Relaxed structures: Pm-3m HoHg(100) on Fm-3m CaO(100)

4 cells of HoHg(100) on 5 of CaO(100), with [001] along [01-3]; the film is strained by +3.5% and +3.5% in the plane and −4.4% along its normal. The learned potential PET-MAD placed the film on the substrate, for up to three pairs of terminations. DFT then relaxed up to 6 Å on each side of the interface, with the rest of the substrate held and the rest of the film rigid, and the same atoms of each slab alone.

The interface (40 Ca, 16 Hg, 16 Ho and 40 O atoms), relaxed in r2SCAN+rVV10:
112
Lattice="3.3892 6.7783 0 -6.7783 3.3892 0 0 0 44.8" pbc="T T F"
Ca -1.694 1.692 6.542
Ca -5.083 5.081 6.542
Ca -1.694 5.081 6.542
Ca 1.696 5.081 6.542
Ca -1.694 8.47 6.542
O -3.39 3.386 6.573
O -0.001 3.386 6.573
O -3.39 6.775 6.573
O -0.001 6.775 6.573
O 3.389 6.775 6.573
O -1.695 1.694 8.917
Ca -6.778 3.388 8.908
Ca -3.389 3.388 8.908
Ca 0.001 3.388 8.908
O -5.085 5.084 8.917
O -1.695 5.084 8.917
O 1.694 5.084 8.917
Ca -3.389 6.777 8.908
Ca 0.001 6.777 8.908
O -1.695 8.473 8.917
O 0 0 11.299
Ca -1.695 1.695 11.299
O -3.389 3.389 11.299
O 0 3.389 11.299
Ca -5.084 5.084 11.299
Ca -1.695 5.084 11.299
Ca 1.695 5.084 11.299
O -3.389 6.778 11.299
O 0 6.778 11.299
Ca -1.695 8.473 11.299
Ca 0 0 13.696
O -1.695 1.695 13.696
Ca -3.389 3.389 13.696
Ca 0 3.389 13.696
O -5.084 5.084 13.696
O -1.695 5.084 13.696
O 1.695 5.084 13.696
Ca -3.389 6.778 13.696
Ca 0 6.778 13.696
O -1.695 8.473 13.696
O 0 0 16.092
Ca -1.695 1.695 16.092
O -3.389 3.389 16.092
O 0 3.389 16.092
Ca -5.084 5.084 16.092
Ca -1.695 5.084 16.092
Ca 1.695 5.084 16.092
O -3.389 6.778 16.092
O 0 6.778 16.092
Ca -1.695 8.473 16.092
Ca 0 0 18.489
O -1.695 1.695 18.489
Ca -3.389 3.389 18.489
Ca 0 3.389 18.489
O -5.084 5.084 18.489
O -1.695 5.084 18.489
O 1.695 5.084 18.489
Ca -3.389 6.778 18.489
Ca 0 6.778 18.489
O -1.695 8.473 18.489
Ca -1.693 1.695 20.815
O -3.425 3.412 20.874
O 0.023 3.426 20.875
Ca -5.084 5.1 20.89
Ca -1.709 5.084 20.89
Ca 1.711 5.085 20.891
O -0.021 6.742 20.875
O -3.389 6.778 20.947
Ca -1.693 8.458 20.89
O -3.352 10.146 20.875
O -1.694 1.696 23
Ca -0.01 0.065 23.236
Ca -3.38 3.325 23.23
Ca -0.062 3.38 23.235
Ca 0.068 6.787 23.234
O -1.755 5.001 23.417
O -5.166 5.145 23.417
O 1.757 5.167 23.414
Ca -3.389 6.782 23.387
O -1.608 8.412 23.415
Ho -1.8 4.681 25.794
Ho -5.477 5.18 25.801
Ho 1.796 5.489 25.813
Ho -1.281 8.374 25.8
Hg -1.687 1.691 27.19
Hg -3.385 6.782 27.42
Hg -5.124 3.371 28.084
Hg -0.02 5.069 28.083
Ho 0.804 2.589 29.432
Ho -2.63 4.192 29.422
Ho 2.572 5.942 29.444
Ho -0.85 7.549 29.433
Hg -1.72 1.678 31.3
Hg -5.109 3.373 31.3
Hg -0.025 5.067 31.3
Hg -3.415 6.762 31.3
Ho 0.822 2.525 33.05
Ho -2.567 4.22 33.05
Ho 2.517 5.915 33.05
Ho -0.873 7.609 33.05
Hg -1.719 1.685 34.816
Hg -5.108 3.38 34.816
Hg -0.024 5.074 34.816
Hg -3.413 6.769 34.816
Ho 0.82 2.519 36.654
Ho -2.569 4.214 36.654
Ho 2.514 5.908 36.654
Ho -0.875 7.603 36.654
Hg -1.724 1.668 38.217
Hg -5.113 3.363 38.217
Hg -0.029 5.057 38.217
Hg -3.419 6.752 38.217

The strained slab of Pm-3m HoHg(100) alone (16 Hg and 16 Ho atoms), relaxed in r2SCAN+rVV10:
32
Lattice="3.3892 6.7783 0 -6.7783 3.3892 0 0 0 25.6" pbc="T T F"
Ho 0.827 2.537 6.77
Ho -2.562 4.232 6.77
Ho 2.522 5.926 6.77
Ho -0.868 7.621 6.77
Hg -1.715 1.69 8.16
Hg -5.104 3.385 8.16
Hg -0.02 5.08 8.16
Hg -3.409 6.774 8.16
Ho 0.825 2.532 10.208
Ho -2.564 4.226 10.208
Ho 2.52 5.921 10.208
Ho -0.87 7.616 10.208
Hg -1.718 1.685 11.979
Hg -5.107 3.379 11.979
Hg -0.023 5.074 11.979
Hg -3.413 6.768 11.979
Ho 0.824 2.532 13.729
Ho -2.565 4.226 13.729
Ho 2.519 5.921 13.729
Ho -0.871 7.616 13.729
Hg -1.716 1.691 15.495
Hg -5.106 3.386 15.495
Hg -0.022 5.08 15.495
Hg -3.411 6.775 15.495
Ho 0.822 2.526 17.333
Ho -2.567 4.22 17.333
Ho 2.517 5.915 17.333
Ho -0.873 7.609 17.333
Hg -1.722 1.675 18.896
Hg -5.111 3.369 18.896
Hg -0.027 5.064 18.896
Hg -3.417 6.758 18.896

The interface (40 Ca, 16 Hg, 16 Ho and 40 O atoms), relaxed in r2SCAN+rVV10:
112
Lattice="3.3892 6.7783 0 -6.7783 3.3892 0 0 0 46.08" pbc="T T F"
Ca -1.694 1.692 7.1
O -3.39 3.386 7.131
O -0.001 3.386 7.131
Ca -5.083 5.081 7.1
Ca -1.694 5.081 7.1
Ca 1.696 5.081 7.1
O -3.39 6.775 7.131
O -0.001 6.775 7.131
O 3.389 6.775 7.131
Ca -1.694 8.47 7.1
O -1.695 1.694 9.476
Ca -6.778 3.388 9.466
Ca -3.389 3.388 9.466
Ca 0.001 3.388 9.466
O -5.085 5.084 9.476
O -1.695 5.084 9.476
O 1.694 5.084 9.476
Ca -3.389 6.777 9.466
Ca 0.001 6.777 9.466
O -1.695 8.473 9.476
O 0 0 11.858
Ca -1.695 1.695 11.858
O -3.389 3.389 11.858
O 0 3.389 11.858
Ca -5.084 5.084 11.858
Ca -1.695 5.084 11.858
Ca 1.695 5.084 11.858
O -3.389 6.778 11.858
O 0 6.778 11.858
Ca -1.695 8.473 11.858
Ca 0 0 14.254
O -1.695 1.695 14.254
Ca -3.389 3.389 14.254
Ca 0 3.389 14.254
O -5.084 5.084 14.254
O -1.695 5.084 14.254
O 1.695 5.084 14.254
Ca -3.389 6.778 14.254
Ca 0 6.778 14.254
O -1.695 8.473 14.254
O 0 0 16.651
Ca -1.695 1.695 16.651
O -3.389 3.389 16.651
O 0 3.389 16.651
Ca -5.084 5.084 16.651
Ca -1.695 5.084 16.651
Ca 1.695 5.084 16.651
O -3.389 6.778 16.651
O 0 6.778 16.651
Ca -1.695 8.473 16.651
Ca 0 0 19.047
O -1.695 1.695 19.047
Ca -3.389 3.389 19.047
Ca 0 3.389 19.047
O -5.084 5.084 19.047
O -1.695 5.084 19.047
O 1.695 5.084 19.047
Ca -3.389 6.778 19.047
Ca 0 6.778 19.047
O -1.695 8.473 19.047
Ca -1.697 1.696 21.429
O -3.404 3.393 21.443
Ca -5.09 5.089 21.445
Ca -1.697 5.082 21.43
Ca 1.694 5.072 21.444
O 0.009 6.77 21.443
O 3.386 6.774 21.442
Ca -1.698 8.467 21.43
O 0.007 3.391 21.456
O -3.402 6.771 21.457
O -1.703 1.685 23.731
O -1.698 5.082 23.723
O -1.698 8.475 23.735
Ca -3.403 3.355 23.821
O -5.129 5.077 23.822
O 1.726 5.071 23.823
Ca 0.003 6.81 23.821
Ca 3.381 6.77 23.798
Ca -0.072 3.41 23.858
Ca -3.327 6.745 23.858
Hg 2.058 4.982 26.285
Hg -5.522 5.096 26.29
Hg -0.889 6.421 26.842
Hg -2.552 3.584 26.867
Ho -1.633 0.833 27.834
Ho -1.82 9.188 27.788
Ho 0.082 3.952 28.205
Ho -3.512 6.076 28.191
Hg -2.637 3.271 29.998
Hg -5.973 4.878 30.007
Hg 2.54 5.13 30.011
Hg -0.811 6.745 29.992
Ho -0.026 4.158 31.667
Ho -3.415 5.853 31.667
Ho 1.668 7.547 31.667
Ho -1.721 9.242 31.667
Hg -2.568 3.311 33.417
Hg -5.957 5.006 33.417
Hg -0.874 6.7 33.417
Hg -4.263 8.395 33.417
Ho -0.025 4.155 35.183
Ho -3.414 5.849 35.183
Ho 1.67 7.544 35.183
Ho -1.719 9.238 35.183
Hg -2.566 3.316 37.144
Hg -5.955 5.01 37.144
Hg -0.871 6.705 37.144
Hg -4.26 8.399 37.144
Ho -0.024 4.157 38.689
Ho -3.413 5.851 38.689
Ho 1.671 7.546 38.689
Ho -1.718 9.24 38.689

The strained slab of Pm-3m HoHg(100) alone (16 Hg and 16 Ho atoms), relaxed in r2SCAN+rVV10:
32
Lattice="3.3892 6.7783 0 -6.7783 3.3892 0 0 0 25.6" pbc="T T F"
Hg 0.795 1.594 6.714
Hg -2.588 3.286 6.713
Hg -0.9 6.673 6.713
Hg -4.286 8.367 6.714
Ho -0.05 4.134 8.204
Ho -3.439 5.826 8.202
Ho 1.643 7.521 8.201
Ho -1.743 9.218 8.199
Hg 0.796 1.595 10.153
Hg -2.593 3.29 10.152
Hg 2.492 4.985 10.154
Hg -0.899 6.681 10.152
Ho -0.051 4.137 11.872
Ho -3.44 5.832 11.872
Ho 1.644 7.526 11.872
Ho -1.745 9.221 11.872
Hg 0.797 1.595 13.622
Hg -2.592 3.29 13.622
Hg 2.491 4.984 13.622
Hg -0.898 6.679 13.622
Ho -0.049 4.133 15.388
Ho -3.438 5.828 15.388
Ho 1.646 7.523 15.388
Ho -1.743 9.217 15.388
Hg 0.799 1.6 17.349
Hg -2.59 3.295 17.349
Hg 2.494 4.989 17.349
Hg -0.895 6.684 17.349
Ho -0.048 4.136 18.893
Ho -3.437 5.83 18.893
Ho 1.647 7.525 18.893
Ho -1.743 9.219 18.893
